Relaxed structures: amorphous Ge33S67

A learned potential made each cell by melting and quenching, and DFT then relaxed it at 0 K.

A cell of the glass, with its volume free (Ge33S67), relaxed in r2SCAN+rVV10:
100
Lattice="14.0902 0 0 0 14.0902 0 0 0 14.0902" pbc="T T T"
S 6.889 5.935 0.042
S 3.008 12.709 0.322
Ge 11.265 6.595 0.356
Ge 2.93 7.974 0.443
S 6.719 0.508 0.461
S 3.338 1.74 0.872
Ge 3.813 10.742 0.914
Ge 6.975 12.429 0.901
S 12.596 8.307 0.962
S 3.814 6.047 1.14
S 11.027 9.664 1.063
S 11.734 1.501 1.185
S 13.67 11.901 1.22
S 0.765 4.07 1.342
S 7.455 8.888 1.443
Ge 8.008 6.764 1.818
Ge 5.29 1.376 1.902
S 2.493 9.401 2.109
S 8.807 12.096 2.138
S 5.946 3.487 2.233
S 10.111 6.188 2.225
S 5.405 11.565 2.241
Ge 2.113 2.7 2.458
Ge 12.793 2.142 3.087
Ge 8.218 10.138 3.124
S 0.683 1.154 3.236
S 8.834 3.013 3.291
S 12.448 4.301 3.539
S 7.031 6.349 3.793
S 5.068 0.719 4.014
Ge 5.059 2.975 4.219
S 2.986 3.758 4.234
S 9.963 9.373 4.284
Ge 10.651 3.354 4.544
Ge 7.937 4.495 4.673
S 11.605 1.348 4.83
S 6.846 10.463 4.858
S 13.204 8.733 5.733
S 1.97 10.753 5.759
S 6.218 3.762 5.926
S 9.713 4.717 6.046
Ge 8.691 10.008 6.03
S 1.845 0.368 6.563
S 0.568 3.896 6.749
S 9.713 11.788 6.842
S 1.982 7.175 6.908
S 12.407 7.22 6.869
Ge 0.906 9.221 6.995
Ge 2.436 12.369 7.218
Ge 0.108 5.981 7.415
S 7.993 8.402 7.396
S 4.646 12.44 7.537
S 6.17 1.335 8.49
Ge 2.101 0.52 8.796
Ge 1.27 3.803 8.884
S 3.503 4.178 8.883
S 4.45 8.795 8.852
S 6.565 5.621 8.952
Ge 9.429 11.755 9.048
S 0.752 9.427 9.131
Ge 4.504 14.068 9.103
S 1.472 12.491 9.245
Ge 2.431 7.685 9.449
Ge 9.012 8.381 9.386
S 10.099 6.43 9.475
S 7.236 11.727 9.451
S 10.4 13.738 9.46
S 0.009 5.5 9.614
S 8.868 3.185 9.671
S 12.352 13.296 9.834
S 0.768 1.91 9.893
S 10.495 9.965 9.896
Ge 5.703 7.411 9.985
Ge 8.351 5.26 10.276
Ge 7.056 2.084 10.373
S 7.43 8.41 11
Ge 4.064 4.431 11.052
S 4.637 13.29 11.203
Ge 6.805 12.829 11.358
S 8.073 0.537 11.626
S 11.817 2.059 11.741
S 4.516 6.522 11.688
S 5.711 3.099 11.848
S 13.08 10.4 12.029
Ge 12.374 13.985 11.992
S 2.322 3.791 12.312
S 0.991 10.31 12.5
S 0.457 14.074 12.542
Ge 8.598 5.508 12.768
S 9.92 7.322 12.874
S 7.18 11.37 13.022
S 10.817 12.868 13.171
S 1.196 7.112 13.415
S 4.291 9.319 13.355
S 12.532 4.961 13.576
Ge 1.007 12.23 13.646
Ge 11.354 3.059 13.702
S 9.18 3.559 13.764
Ge 12.1 11.19 13.913
Ge 2.127 5.181 14.055

A cell of the glass, with its volume free (Ge33S67), relaxed in r2SCAN+rVV10:
100
Lattice="14.1507 0 0 0 14.1507 0 0 0 14.1507" pbc="T T T"
S 13.402 6.99 0.077
S 4.653 1.022 0.19
S 1.95 9.779 0.205
S 4.995 11.801 0.775
S 1.938 4.695 0.871
Ge 6.687 1.627 0.958
S 9.468 4.186 0.972
S 5.956 5.587 0.981
Ge 5.398 9.645 1.312
S 7.845 13.936 1.428
S 12.837 3.648 1.777
S 7.472 9.094 1.873
Ge 13.366 5.808 1.96
Ge 7.611 4.645 2.117
Ge 2.253 10.166 2.387
S 1.471 5.919 2.471
S 10.288 10.837 2.536
Ge 10.924 4.438 2.63
S 2.295 12.37 2.844
S 6.647 2.776 2.872
S 11.621 6.535 3.116
S 4.102 9.092 3.05
S 13.076 12.781 3.113
S 0.493 9.283 3.473
Ge 8.36 10.302 3.498
S 1.473 2.5 3.732
S 8.086 6.112 3.75
S 3.229 1.45 3.912
S 6.963 11.902 4.088
Ge 11.272 12.019 4.142
Ge 0.681 12.342 4.401
S 10.366 3.321 4.461
Ge 2.433 4.464 4.511
S 10.104 13.874 4.519
S 8.694 8.916 5.228
S 0.836 10.259 5.247
Ge 8.978 4.833 5.353
S 4.159 12.649 5.5
Ge 8.264 13.095 5.469
Ge 2.93 0.339 5.84
S 6.894 0.63 5.849
S 0.647 5.128 5.888
S 11.794 10.852 5.955
S 0.812 13.834 6.073
S 7.176 3.961 6.286
S 3.156 7.566 6.414
Ge 9.769 10.233 6.649
S 10.361 5.925 6.728
Ge 8.027 2.079 7.116
S 5.746 9.992 7.144
S 10.234 1.863 7.204
S 3.658 1.743 7.431
S 8.589 11.997 7.381
Ge 1.744 6.15 7.49
Ge 4.565 11.838 7.485
Ge 4.017 8.87 7.967
S 7.07 6.948 8.058
S 2.613 10.768 8.231
Ge 9.295 7.075 8.321
S 10.317 9.071 8.442
S 0.392 7.174 8.949
S 2.806 4.846 8.988
S 5.533 13.076 9.031
Ge 3.965 0.5 9.274
S 7.621 1.974 9.301
Ge 9.81 1.483 9.37
S 1.948 13.784 9.633
S 4.293 8.107 9.987
S 10.314 13.558 10.043
Ge 6.465 7.525 10.128
S 9.804 6.245 10.316
Ge 1.463 5.876 10.437
Ge 2.303 11.722 10.372
S 4.469 2.012 10.833
S 11.053 2.615 10.805
S 7.637 9.248 10.884
S 0.399 10.946 11.11
S 6.273 5.819 11.552
Ge 9.417 8.063 11.619
S 4.062 11.261 11.612
Ge 11.354 0.536 11.659
S 0.304 4.441 11.714
S 13.559 0.349 11.802
S 11.334 9.042 11.939
S 7.012 13.525 11.889
S 2.27 7.124 12.11
Ge 11.049 11.372 12.231
Ge 5.817 1.171 12.423
Ge 14.099 12.521 12.729
S 7.32 2.654 13.202
Ge 0.929 5.847 13.331
Ge 6.725 6.876 13.486
S 9.05 11.212 13.461
Ge 8.562 13.347 13.538
S 5.164 8.496 13.556
S 1.868 13.335 13.595
S 10.415 0.456 13.654
S 8.893 7.29 13.652
Ge 3.163 11.524 13.653
S 12.696 11.476 14.002

A cell of the glass, with its volume free (Ge33S67), relaxed in r2SCAN+rVV10:
100
Lattice="14.1188 0 0 0 14.1188 0 0 0 14.1188" pbc="T T T"
S 10.678 2.988 0.349
S 9.385 4.566 0.447
S 4.05 12.519 0.365
S 7.794 12.523 0.361
Ge 1.924 3.533 0.897
S 5.918 1.489 0.98
S 5.744 5.654 1.107
S 3.41 8.043 1.178
Ge 12.542 3.641 1.401
S 2.495 1.477 1.638
S 13.619 8.306 1.676
Ge 11.916 11.921 2.077
S 10.725 13.8 2.217
Ge 3.911 6.171 2.311
S 13.509 1.974 2.533
S 14.1 11.856 2.534
S 2.159 4.809 2.703
S 12.132 5.42 2.68
S 6.965 8.645 3.073
Ge 13.432 9.837 3.267
Ge 11.828 1.037 3.632
S 11.271 10.374 3.557
S 7.726 5.117 4.079
S 10.329 2.552 4.268
Ge 6.51 6.958 4.444
S 4.331 6.485 4.476
S 4.604 13.649 4.529
S 4.544 3.067 4.593
Ge 11.734 4.301 4.559
S 4.186 10.106 4.759
S 0.381 8.957 5.002
Ge 6.391 9.741 4.963
S 7.501 11.643 5.019
S 13.198 0.213 5.197
S 1.613 12.396 5.331
Ge 6.519 3.758 5.366
Ge 5.197 1.271 5.748
S 7.405 1.733 5.714
S 13.586 3.745 5.657
Ge 3.749 12.01 5.798
S 9.932 13.446 5.853
S 10.878 5.713 6.073
Ge 0.489 10.751 6.337
S 6.84 8.067 6.377
Ge 11.961 13.305 6.717
Ge 8.674 11.95 6.896
S 12.534 11.192 7.053
Ge 12.684 5.051 7.228
S 6.264 4.83 7.313
S 14 6.796 7.728
S 4.424 1.421 7.839
S 4.306 12.18 7.942
S 9.418 10.182 8.024
S 1.356 3.494 8.165
S 1.463 10.041 8.212
S 1.16 13.877 8.304
S 11.711 0.319 8.626
Ge 5.615 3.148 8.62
S 3.264 6.857 8.615
S 7.588 12.943 8.59
Ge 1.416 5.644 8.871
Ge 2.273 12.012 8.872
S 11.957 3.953 9.034
S 7.63 2.302 9.291
Ge 8.127 11.053 9.645
Ge 13.586 14.044 9.745
Ge 13.975 3.437 9.841
S 6.257 9.975 10.112
S 4.183 3.822 10.186
S 6.685 6.36 10.222
Ge 4.51 6.058 10.311
S 13.204 12.107 10.788
S 0.717 5.197 10.954
S 9.373 8.207 11.019
S 2.845 11.945 11.019
S 13.891 1.642 11.166
Ge 7.208 8.274 11.256
Ge 7.446 1.781 11.401
S 9.387 11.37 11.485
S 6.292 13.813 11.757
S 9.408 0.974 12.091
S 3.596 7.095 12.054
Ge 0.868 11.871 12.09
S 3.605 1.118 12.193
Ge 8.411 13.114 12.388
S 6.625 3.5 12.497
S 12.294 7.932 12.531
S 9.484 5.566 12.78
S 1 9.94 13.117
Ge 10.04 7.822 13.337
Ge 4.83 2.558 13.417
S 6.677 8.602 13.423
S 3.352 4.202 13.476
S 0.639 13.554 13.572
Ge 4.949 7.287 13.854
Ge 13.06 9.418 13.92
Ge 2.674 0.137 13.981
S 0.013 3.979 13.971
S 11.647 11.194 14.09
Ge 5.919 13.64 14.109

A cell of the glass, with its volume free (Ge33S67), relaxed in r2SCAN+rVV10:
100
Lattice="14.2015 0 0 0 14.2015 0 0 0 14.2015" pbc="T T T"
S 12.453 4.609 0.083
S 9.33 6.822 0.055
S 10.646 0.251 0.559
Ge 10.104 2.39 0.568
Ge 6.207 1.872 0.655
Ge 3.165 3.301 0.749
S 10.095 10.307 0.901
S 5.333 3.851 0.973
Ge 2.541 6.774 1.005
S 4.743 6.857 0.959
Ge 1.705 0.776 1.245
Ge 13.868 12.772 1.152
S 1.914 12.751 1.332
S 13.676 0.808 1.38
S 11.429 3.829 1.68
Ge 5.702 8.751 1.715
S 8.189 2.288 1.899
S 5.577 0.209 1.984
S 5.096 10.902 1.959
S 12.458 7.667 2.297
Ge 11.712 9.79 2.363
S 2.416 2.371 2.652
S 13.123 11.488 2.816
S 8.784 12.626 2.818
S 1.544 6.256 2.859
Ge 7.596 0.264 2.954
S 7.274 8.048 3.156
S 9.569 5.891 4.024
S 4.108 8.798 4.041
Ge 11.23 7.422 4.163
S 10.731 9.603 4.365
S 5.193 5.371 4.679
Ge 2.407 7.351 4.715
Ge 5.795 7.546 4.806
S 0.727 8.942 4.913
S 7.724 0.65 5.102
Ge 8.653 12.764 5.087
S 2.602 11.895 5.537
S 11.341 2.823 5.617
S 10.805 12.811 5.727
Ge 10.578 4.946 5.77
Ge 8.402 9.265 5.948
S 12.201 6.49 5.966
S 7.271 11.335 5.962
S 1.519 5.308 6.13
Ge 3.739 4.988 6.369
Ge 1.714 10.084 6.49
S 4.246 2.835 6.62
S 6.596 8.013 6.796
S 0.51 3.662 7.108
S 5.18 13.915 7.166
Ge 3.102 13.075 7.339
S 1.625 0.524 7.356
S 9.188 4.551 7.492
S 3.556 9.333 7.542
Ge 10.338 2.635 7.615
S 9.943 9.842 7.7
S 0.127 10.957 7.842
Ge 10.555 13.283 7.871
S 9.109 0.809 8.12
Ge 2.905 2.117 8.272
S 4.305 5.835 8.371
S 0.82 7.354 8.414
S 12.622 13.789 8.551
Ge 3.01 7.575 8.796
S 1.355 3.575 8.969
S 9.58 11.412 8.954
Ge 0.11 9.28 9.26
S 11.631 2.986 9.408
S 3.341 12.271 9.432
Ge 4.923 13.853 9.37
S 12.154 8.661 9.604
S 4.124 1.607 10.1
Ge 11.957 0.959 10.188
S 6.903 13.348 10.253
Ge 11.136 10.767 10.876
S 3.617 7.703 10.988
S 10.99 5.898 11.11
S 0.902 10.042 11.186
S 10.351 14.013 11.306
Ge 12.579 7.395 11.446
S 0.312 6.352 11.609
S 9.323 9.53 11.639
S 13.298 1.303 11.947
Ge 1.689 8.112 11.992
Ge 6.415 13.53 12.408
S 6.45 1.555 12.699
S 9.427 3.407 12.933
S 4.611 12.341 12.905
Ge 11.898 14.077 12.937
Ge 10.604 5.324 13.214
S 12.434 8.618 13.274
S 12.94 12.157 13.389
Ge 10.221 8.761 13.51
S 2.771 1.538 13.627
S 7.858 12.559 13.771
S 2.091 4.953 13.937
S 6.74 9.136 13.881
S 1.764 8.619 14.152
Ge 6.086 11.212 14.196

A cell of the glass, with its volume free (Ge33S67), relaxed in r2SCAN+rVV10:
100
Lattice="14.0288 0 0 0 14.0288 0 0 0 14.0288" pbc="T T T"
S 5.944 4.474 0.097
S 9.322 3.031 0.199
S 4.91 8.057 0.218
S 0.231 9.643 0.472
S 11.7 0.249 0.588
Ge 4.298 10.235 0.572
S 10.751 6.694 0.712
Ge 4.986 2.585 0.845
Ge 9.813 8.741 0.8
S 10.943 10.65 1.024
S 6.151 11.332 0.998
S 0.926 13.485 1.07
S 2.865 2.954 1.451
Ge 12.774 9.969 2.153
S 2.813 10.27 2.231
Ge 9.797 2.839 2.365
S 6.229 1.793 2.534
S 8.6 8.417 2.617
S 11.93 3.331 2.737
Ge 7.333 10.581 2.956
S 9.174 0.798 3.141
Ge 3.274 4.163 3.244
S 8.693 4.579 3.225
S 5.225 5.254 3.155
S 12.487 8.074 3.239
Ge 6.714 3.675 3.638
S 13.614 11.48 3.582
S 1.595 5.406 3.707
S 5.898 8.94 3.872
Ge 4.092 10.12 4
S 10.773 0.258 4.308
Ge 10.463 8.201 4.452
S 0.121 1.814 4.63
S 4.551 12.264 4.6
S 3.559 2.486 4.902
Ge 12.229 2.977 4.933
S 10.437 10.491 5.013
S 2.489 9.151 5.198
Ge 12.542 10.89 5.464
S 10.694 1.628 5.845
S 6.849 3.182 5.819
S 12.236 4.899 6.045
Ge 1.956 6.111 5.962
Ge 1.581 2.459 6.151
S 4.341 5.886 6.326
Ge 4.792 3.781 6.387
Ge 5.66 11.784 6.403
S 12.967 12.851 6.521
S 7.892 11.84 6.619
S 13.446 9.329 6.847
S 2.005 0.54 7.275
S 1.384 4.222 7.326
Ge 3.081 9.585 7.27
S 5.642 13.897 7.442
S 5.279 9.943 7.549
S 8.54 5.376 8.018
S 2.229 11.464 8.071
Ge 11.706 4.447 8.193
Ge 3.821 0.99 8.446
S 9.6 3.663 8.433
S 2.383 7.786 8.357
S 4.514 3.074 8.486
Ge 0.162 10.688 8.467
S 12.753 12.396 8.514
Ge 7.459 12.895 8.537
S 11.764 6.503 9.027
S 9.09 0.111 9.295
S 13.144 3.091 9.271
S 8.827 8.687 9.548
Ge 9.587 6.597 9.579
Ge 2.293 8.684 10.384
S 6.957 11.778 10.397
S 3.67 0.065 10.453
S 0.343 9.758 10.504
S 4.392 9.425 10.767
S 5.783 6.314 11.034
S 6.562 2.591 11.104
Ge 8.845 12.779 11.117
S 10.612 11.436 11.216
S 10.807 1.751 11.299
Ge 12.606 3.046 11.464
S 9.249 5.552 11.531
Ge 9.802 9.359 11.465
Ge 4.598 1.657 11.7
S 3.376 3.526 11.784
S 11.737 8.313 11.777
S 2.207 7.093 11.93
Ge 5.453 4.349 11.97
S 13.897 12.485 12.087
Ge 4.37 7.674 12.151
S 0.321 2.055 12.48
Ge 11.029 6.343 12.581
S 12.751 4.91 12.687
S 3.058 11.238 12.987
S 8.394 13.824 13.016
S 8.368 9.08 13.131
Ge 10.149 1.173 13.333
Ge 13.611 0.181 13.456
S 4.81 0.699 13.682
Ge 1.021 11.625 13.832

A cell of the glass, with its volume free (Ge33S67), relaxed in r2SCAN+rVV10:
100
Lattice="13.9451 0 0 0 13.9451 0 0 0 13.9451" pbc="T T T"
S 9.927 12.919 0.073
S 1.05 4.023 0.325
Ge 0.823 10.065 0.288
S 5.856 3.127 0.522
Ge 12.771 3.974 0.48
Ge 2.523 7.497 0.614
S 3.524 9.549 0.934
S 11.734 9.851 0.882
Ge 4.997 4.936 1.35
S 11.933 5.854 1.343
Ge 13.072 0.461 1.452
S 11.755 2.258 1.538
Ge 10.816 11.754 1.703
S 8.236 0.577 2.14
S 1.196 0.822 2.205
Ge 4.77 1.807 2.213
S 8.814 3.961 2.23
S 6.172 6.639 2.178
Ge 1.659 4.77 2.34
S 1.968 6.949 2.724
S 9.027 10.999 2.785
S 12.231 12.928 2.936
S 3.681 4.015 2.997
S 5.663 12.048 3.036
S 9.296 7.522 3.084
Ge 7.946 5.745 3.211
Ge 7.755 12.761 3.399
Ge 8.025 2.315 3.549
S 12.485 8.304 3.898
S 0.323 4.089 3.966
Ge 0.874 1.93 4.122
S 5.959 2.389 4.201
Ge 10.798 7.061 4.655
S 11.265 4.906 4.943
S 3.659 9.672 4.969
Ge 5.457 11.008 5.004
S 2.774 1.439 5.212
S 9.365 2.111 5.317
S 7.519 5.417 5.362
S 13.849 8.006 5.406
S 7.232 9.679 5.41
S 13.382 1.098 5.602
S 10.838 11.154 5.609
S 7.887 13.195 5.59
Ge 9.362 4.263 5.907
S 1.08 12.064 5.958
Ge 8.675 11.186 6.191
Ge 1.339 0.257 6.476
Ge 2.964 11.048 6.612
S 2.719 6.985 6.697
S 4.797 12.332 6.685
S 10.408 7.757 6.752
Ge 12.564 8.058 7.268
S 4.82 2.386 7.717
Ge 11.121 11.224 7.821
S 1.17 3.826 7.906
S 8.957 4.287 8.112
S 11.641 2.399 8.304
Ge 1.534 5.997 8.305
Ge 3.502 8.185 8.435
S 5.66 8.737 8.433
S 8.978 10.936 8.394
S 5.742 5.381 8.471
S 2.38 10.11 8.537
S 1.764 0.493 8.649
S 8.496 0.507 8.569
S 13.288 6.425 8.604
S 12.656 9.829 8.611
S 12.094 13.108 8.551
Ge 2.79 2.507 8.673
S 10.755 4.075 9.049
Ge 10.609 0.663 9.285
Ge 5.398 3.491 9.591
Ge 6.528 7.077 9.649
S 8.746 7.359 9.845
S 5.143 13.816 9.934
S 2.689 6.855 10.046
Ge 7.159 0.743 10.345
S 3.447 3.239 10.678
S 7.111 2.923 10.876
S 11.647 11.196 11.349
S 10.715 0.98 11.493
S 5.254 10.48 11.553
S 6.038 7.147 11.825
Ge 5.548 12.674 11.82
S 11.681 7.839 11.886
Ge 8.221 7.593 12.001
S 1.58 10.836 12.102
S 7.617 13.449 12.127
S 12.047 4.287 12.323
Ge 11.516 13.095 12.509
S 8.562 9.65 12.835
Ge 10.789 9.683 12.794
Ge 3.565 10.836 12.968
Ge 11.117 6.114 13.216
S 8.905 5.963 13.348
S 0.734 7.822 13.396
S 13.533 13.528 13.391
S 4.21 12.917 13.593
S 3.726 5.836 13.688
